Relaxed structures from a DFT study of the aqueous cleavage of the Si-N bond of Si(NH2)3-N(SiH3)2 (a cluster model of silicon nitride) by OH⁻ with N(CH3)4⁺; 3 further explicit waters, its parts already together

They can include metastable forms and fragments. Learned potentials proposed many of the starting structures.

The reactants' complex (4 C, 31 H, 5 N, 4 O and 3 Si atoms, singlet), relaxed in B3LYP-D4 in a continuum of water:
47
pbc="F F F"
N 1.152 1.151 -1.966
Si -0.532 0.773 -2.061
N -1.237 2.189 -2.759
N -1.048 0.392 -0.482
N -0.931 -0.644 -3.007
Si -0.757 -2.21 -2.265
Si -1.385 -0.434 -4.672
O -2.412 0.916 2.615
C -0.035 -2.182 1.917
N 1.29 -1.584 2.285
C 2.076 -2.567 3.098
C 2.048 -1.245 1.036
C 1.071 -0.336 3.086
O 1.648 2.588 0.516
O -1.657 4.024 -0.484
O -0.768 2.706 1.65
H 1.779 0.371 -1.767
H 1.548 1.696 -2.732
H -2.224 2.17 -3.016
H -0.715 2.707 -3.466
H -1.959 -0.035 -0.335
H -0.834 1.036 0.279
H -0.797 -3.25 -3.323
H 0.536 -2.313 -1.547
H -1.844 -2.505 -1.296
H -2.737 0.166 -4.815
H -1.394 -1.757 -5.342
H -0.425 0.45 -5.382
H -1.955 0.07 2.513
H -0.58 -2.412 2.839
H 0.146 -3.096 1.338
H -0.585 -1.454 1.311
H 2.227 -3.472 2.498
H 3.041 -2.114 3.355
H 1.508 -2.8 4.006
H 2.211 -2.168 0.467
H 1.449 -0.54 0.451
H 3.005 -0.794 1.321
H 2.049 0.081 3.354
H 0.508 0.378 2.475
H 0.505 -0.597 3.988
H 1.486 2.131 -0.342
H 0.744 2.622 0.955
H -1.478 3.423 -1.24
H -1.763 1.607 2.241
H -0.645 3.336 2.374
H -1.331 3.526 0.33

The products' complex (4 C, 31 H, 5 N, 4 O and 3 Si atoms, singlet), relaxed in B3LYP-D4 in a continuum of water:
47
pbc="F F F"
N 0.224 -3.639 -0.547
Si -0.656 -2.442 -1.44
N -2.39 -2.346 -1.132
N -0.626 -3.031 -3.066
N -1.4 -0.156 1.256
Si -1.089 -1.228 2.566
Si -2.582 1.086 1.108
O -0.028 -1.003 -1.1
C 3.323 2.938 1.294
N 2.134 2.033 1.179
C 1.393 2.337 -0.089
C 2.592 0.606 1.162
C 1.224 2.251 2.35
O -3.555 -0.521 -2.855
O 2.329 -0.574 -2.184
O -1.201 1.028 -2.366
H -0.089 -4.608 -0.553
H 0.582 -3.394 0.373
H -2.637 -1.941 -0.228
H -2.896 -3.227 -1.225
H 0.265 -3.311 -3.47
H -1.199 -2.571 -3.771
H 0.357 -1.562 2.611
H -1.487 -0.577 3.841
H -1.83 -2.518 2.472
H -3.216 1.276 2.438
H -3.652 0.756 0.128
H -1.98 2.376 0.681
H -0.865 -0.384 0.389
H 3.852 2.702 2.225
H 2.971 3.976 1.306
H 3.976 2.766 0.429
H 1.063 3.382 -0.055
H 0.532 1.666 -0.157
H 2.07 2.174 -0.935
H 3.118 0.398 2.101
H 1.713 -0.04 1.063
H 3.262 0.466 0.306
H 0.361 1.584 2.242
H 1.776 2.02 3.269
H 0.9 3.298 2.35
H -3.164 -1.207 -2.23
H -4.32 -0.163 -2.381
H 2.223 -0.843 -3.108
H 1.426 -0.745 -1.765
H -2.066 0.632 -2.601
H -0.74 0.282 -1.881

An intermediate (4 C, 31 H, 5 N, 4 O and 3 Si atoms, singlet), relaxed in B3LYP-D4 in a continuum of water:
47
pbc="F F F"
N 2.588 2.815 0.118
Si 0.471 2.273 -0.181
N 0.736 1.342 1.285
N 0.213 3.984 -0.106
N -1.282 1.826 -0.451
Si -1.663 1.065 -1.95
Si -2.523 2.382 0.601
O 0.983 1.581 -1.599
C -0.16 -2.322 2.202
N -0.946 -2.607 0.957
C -1.533 -3.983 1.042
C -0.043 -2.518 -0.237
C -2.047 -1.599 0.822
O 1.467 -1.597 -3.277
O 2.97 -0.051 -1.803
O 2.827 -0.573 0.79
H 1.814 0.99 -1.655
H 3.168 1.974 0.155
H 1.288 1.774 2.024
H -0.101 0.942 1.704
H -0.632 4.385 -0.502
H 0.956 4.673 -0.055
H -1.07 -0.281 -2.149
H -1.371 1.881 -3.159
H -3.144 0.853 -1.967
H -3.089 3.709 0.218
H -3.67 1.433 0.637
H -2.012 2.52 1.99
H 2.079 -0.996 -2.732
H -0.835 -2.397 3.062
H 0.256 -1.312 2.127
H 0.645 -3.062 2.281
H -2.194 -4.027 1.915
H -0.714 -4.705 1.145
H -2.1 -4.176 0.123
H 0.367 -1.505 -0.289
H -0.633 -2.736 -1.134
H 0.764 -3.251 -0.12
H -2.624 -1.832 -0.08
H -2.686 -1.659 1.711
H -1.597 -0.604 0.736
H 0.578 -1.257 -3.097
H 2.926 3.371 -0.67
H 2.787 3.351 0.968
H 3.763 0.325 -2.21
H 2.056 0.007 1.002
H 2.967 -0.403 -0.19

An intermediate (4 C, 31 H, 5 N, 4 O and 3 Si atoms, singlet), relaxed in B3LYP-D4 in a continuum of water:
47
pbc="F F F"
N 3.375 -0.306 -0.152
Si 1.637 -0.01 0.093
N 0.562 -1.161 0.911
N 2.016 0.776 1.741
N 0.925 1.441 -0.694
Si 0.941 1.398 -2.428
Si 0.432 2.835 0.185
O 3.955 -3.022 0.293
C -3.214 1.371 -1.408
N -3.287 0.053 -0.699
C -2.424 -0.945 -1.41
C -2.803 0.218 0.711
C -4.706 -0.43 -0.687
O 2.016 -3.057 2.352
O 3.364 -0.852 3.432
O 1.3 -0.864 -1.485
H 3.713 -0.245 -1.112
H 4.018 0.205 0.45
H 0.091 -0.829 1.752
H -0.121 -1.618 0.313
H 1.209 1.033 2.312
H 2.609 1.607 1.695
H 2.252 1.081 -3.052
H 0.7 2.821 -2.85
H -0.146 0.658 -3.118
H -0.405 2.493 1.365
H -0.402 3.71 -0.682
H 1.555 3.68 0.683
H 3.321 -3.224 1.016
H -3.571 1.235 -2.436
H -2.171 1.707 -1.409
H -3.845 2.091 -0.874
H -1.393 -0.578 -1.406
H -2.49 -1.902 -0.879
H -2.789 -1.051 -2.438
H -2.864 -0.752 1.216
H -1.765 0.564 0.682
H -3.44 0.955 1.213
H -4.74 -1.393 -0.164
H -5.042 -0.547 -1.724
H -5.323 0.311 -0.166
H 1.463 -2.449 1.778
H 2.544 -2.407 2.868
H 4.281 -0.875 3.121
H 2.876 -0.236 2.77
H 2.008 -1.438 -1.805
H 3.775 -2.054 0.125
